Relaxed surfaces of CsNdCuTe3 (P21/m)

Miller indices refer to the conventional cell with roughly a = 11.8 Å, b = 4.3 Å, c = 10.6 Å, beta = 124.8°. A slab's termination, or an adsorbate's site, needn't be the most stable one. Unless it was free, the lattice is the bulk crystal's, which may come from another functional.

A (001) slab (8 Cs, 8 Cu, 8 Nd and 24 Te atoms), relaxed in r2SCAN+rVV10 with the first 24 atoms held:
48
Lattice="8.7548 0 0 0 11.8467 0 0 0 33.4123" pbc="T T F"
Cu 3.283 7.226 12.441
Cu 7.66 7.226 12.441
Cu 1.094 4.62 13.249
Cu 5.472 4.62 13.249
Nd 3.283 1.847 13.311
Nd 7.66 1.847 13.311
Te 1.094 7.171 13.85
Te 5.472 7.171 13.85
Te 3.283 10.787 14.526
Te 7.66 10.787 14.526
Te 1.094 2.999 15.238
Te 5.472 2.999 15.238
Cs 3.283 5.767 16.706
Cs 7.66 5.767 16.706
Cs 1.094 11.733 17.5
Cs 5.472 11.733 17.5
Te 3.283 2.654 18.968
Te 7.66 2.654 18.968
Te 1.094 6.713 19.68
Te 5.472 6.713 19.68
Te 3.283 10.329 20.356
Te 7.66 10.329 20.356
Nd 1.094 3.805 20.894
Nd 5.472 3.805 20.894
Cs 7.66 0.093 8.545
Cs 1.116 6.15 9.412
Cs 5.45 6.15 9.412
Te 3.283 8.898 10.407
Te 7.66 8.86 10.401
Te 1.124 1.041 11.16
Te 5.442 1.041 11.16
Te 3.283 4.641 11.843
Te 7.66 4.632 11.818
Nd 1.107 9.993 12.411
Nd 5.459 9.993 12.411
Cu 3.283 1.028 20.947
Cu 7.66 1.019 20.921
Cu 1.091 10.231 21.761
Cu 5.475 10.231 21.761
Nd 3.283 7.444 21.879
Nd 7.66 7.45 21.869
Te 1.074 0.942 22.321
Te 5.492 0.942 22.321
Te 3.283 4.547 23.036
Te 7.66 4.559 23.023
Te 1.081 8.659 23.76
Te 5.485 8.659 23.76
Cs 3.283 11.411 25.044

A (100) slab (4 Cs, 4 Cu, 4 Nd and 12 Te atoms), relaxed in r2SCAN+rVV10:
24
Lattice="4.3774 0 0 0 10.5305 0 0 0 33.9089" pbc="T T F"
Te 3.283 0.212 8.336
Cu 3.283 8.256 8.397
Te 1.094 7.011 8.603
Cs 3.283 3.974 9.545
Nd 1.094 9.7 10.389
Te 1.094 1.976 11.931
Te 3.283 8.551 12.348
Nd 3.283 0.765 13.865
Cs 1.094 6.751 14.865
Te 3.283 3.617 15.319
Te 1.094 10.43 15.943
Cu 1.094 2.461 16.121
Cu 3.283 4.508 17.788
Te 3.283 7.068 17.966
Te 1.094 3.351 18.59
Cs 3.283 0.217 19.044
Nd 1.094 6.203 20.044
Te 1.094 8.947 21.561
Te 3.283 4.992 21.978
Nd 3.283 7.798 23.52
Cs 1.094 2.994 24.364
Te 3.283 10.488 25.306
Cu 1.094 9.243 25.512
Te 1.094 6.756 25.573

A (011) slab (6 Cs, 6 Cu, 6 Nd and 18 Te atoms), relaxed in r2SCAN+rVV10:
36
Lattice="11.1193 0 0 -6.0224 10.2017 0 0 0 27.6503" pbc="T T F"
Te -4.915 9.998 8.001
Cs 2.451 8.492 8.571
Te -2.301 9.187 8.711
Nd 0.114 2.606 9.249
Te -0.192 5.625 9.432
Cu -2.44 6.79 9.488
Te 8.426 2.031 9.856
Te 6.534 5.807 10.426
Cs 4.907 2.505 10.909
Cu -2.267 4.593 10.879
Nd -4.478 8.892 11.064
Te 1.332 1.847 11.838
Te 3.75 8.474 12.027
Cs 0.23 7.445 12.612
Nd 9.444 1.338 12.795
Cu 7.277 5.858 12.914
Te -1.808 4.387 13.521
Te -3.188 8.315 13.771
Te 6.562 0.87 13.879
Te 5.182 4.798 14.13
Cu 7.216 3.326 14.736
Nd 5.049 7.846 14.856
Cs 3.143 1.739 15.039
Te -0.377 0.71 15.623
Te 2.042 7.337 15.813
Nd 7.852 0.292 16.586
Cs -1.534 6.679 16.741
Cu 5.641 4.591 16.771
Te 7.959 3.377 17.224
Te 6.067 7.153 17.795
Cu 5.814 2.395 18.162
Te 3.565 3.559 18.218
Nd 3.26 6.579 18.401
Te -0.348 10.199 18.939
Cs 0.923 0.692 19.08
Te 2.266 9.388 19.649

A (010) slab (6 Cs, 6 Cu, 6 Nd and 18 Te atoms), relaxed in r2SCAN+rVV10:
36
Lattice="10.2214 0 0 3.6699 9.8703 0 0 0 27.3234" pbc="T T F"
Te 8.124 1.451 7.308
Te 0.678 1.112 7.629
Te 5.841 5.178 7.981
Cs 9.982 7.419 8.055
Cu 7.76 3.637 8.496
Nd 4.992 7.999 8.575
Cs 3.705 2.79 10.092
Nd 9.108 1.371 10.356
Te 9.21 4.531 10.377
Cu 6.834 5.834 10.384
Te 7.262 8.607 10.361
Te 12.973 7.956 10.524
Te 6.718 1.314 12.238
Cu 7.6 3.795 12.275
Te 1.001 1.667 12.586
Te 5.549 5.31 12.607
Cs 9.91 7.37 12.714
Nd 5.103 8.438 12.722
Nd 8.788 1.433 14.602
Cs 3.982 2.5 14.61
Te 8.342 4.56 14.716
Te 12.891 8.203 14.737
Cu 6.291 6.075 15.048
Te 7.173 8.556 15.085
Te 0.918 1.914 16.799
Cu 7.057 4.036 16.94
Te 4.681 5.339 16.947
Te 6.629 1.263 16.962
Nd 4.784 8.5 16.967
Cs 10.186 7.08 17.231
Nd 8.9 1.871 18.749
Cu 6.131 6.234 18.828
Cs 3.91 2.452 19.269
Te 8.051 4.693 19.343
Te 13.214 8.758 19.695
Te 5.768 8.419 20.015

A (10-2) slab (6 Cs, 6 Cu, 6 Nd and 18 Te atoms), relaxed in r2SCAN+rVV10 with the first 16 atoms held:
36
Lattice="4.3774 0 0 0 19.4615 0 0 0 32.2495" pbc="T T F"
Te 1.094 15.697 13.116
Te 1.094 9.027 13.374
Cu 1.094 13.14 13.692
Cs 1.094 1.934 14.401
Te 3.283 5.065 14.51
Nd 3.283 10.675 14.961
Nd 1.094 6.944 15.739
Te 1.094 12.553 16.189
Cs 3.283 15.684 16.298
Cu 3.283 4.478 17.008
Te 3.283 8.592 17.326
Te 3.283 1.922 17.584
Te 1.094 5.044 18.3
Te 1.094 17.836 18.558
Cu 1.094 2.488 18.876
Cs 1.094 10.744 19.585
Te 1.094 0.255 8.248
Te 3.283 15.724 9.28
Cs 1.094 12.837 9.475
Nd 3.283 1.792 9.883
Nd 1.094 17.598 10.507
Te 1.094 3.795 10.782
Cs 3.283 6.741 11.263
Cu 3.283 15.15 11.807
Te 3.283 19.192 12.177
Te 3.283 12.559 12.408
Te 3.283 13.821 19.858
Nd 3.283 19.454 20.167
Nd 1.094 15.763 20.974
Cs 3.283 4.866 21.311
Te 1.094 1.896 21.385
Cu 3.283 13.115 22.419
Te 3.283 17.431 22.515
Te 3.283 10.519 22.942
Cu 1.094 11.705 22.96
Te 1.094 14.076 23.653
